Relaxed crystal structures

CaNi7O12 (Im-3), relaxed in r2SCAN:
{"group": "Im-3", "cell": {"a": 7.115}, "sites": [["Ca", "2a", 0, 0, 0], ["Ni", "6b", 0, 0.5, 0.5], ["Ni", "8c", 0.25, 0.25, 0.25], ["O", "24g", 0, 0.1788, 0.3122]]}

CeCu3Mn4O12 (Im-3), relaxed in r2SCAN:
{"group": "Im-3", "cell": {"a": 7.287}, "sites": [["Ce", "2a", 0, 0, 0], ["Cu", "6b", 0, 0.5, 0.5], ["Mn", "8c", 0.25, 0.25, 0.25], ["O", "24g", 0, 0.1783, 0.299]]}

SmCu3Mn4O12 (Im-3), relaxed in r2SCAN:
{"group": "Im-3", "cell": {"a": 7.255}, "sites": [["Sm", "2a", 0, 0, 0], ["Cu", "6b", 0, 0.5, 0.5], ["Mn", "8c", 0.25, 0.25, 0.25], ["O", "24g", 0, 0.1793, 0.2997]]}

HoCu3Fe4O12 (Im-3), relaxed in r2SCAN:
{"group": "Im-3", "cell": {"a": 7.273}, "sites": [["Ho", "2a", 0, 0, 0], ["Cu", "6b", 0, 0.5, 0.5], ["Fe", "8c", 0.25, 0.25, 0.25], ["O", "24g", 0, 0.1747, 0.3003]]}

SmCu3Fe4O12 (Im-3), relaxed in r2SCAN:
{"group": "Im-3", "cell": {"a": 7.302}, "sites": [["Sm", "2a", 0, 0, 0], ["Cu", "6b", 0, 0.5, 0.5], ["Fe", "8c", 0.25, 0.25, 0.25], ["O", "24g", 0, 0.1763, 0.3026]]}
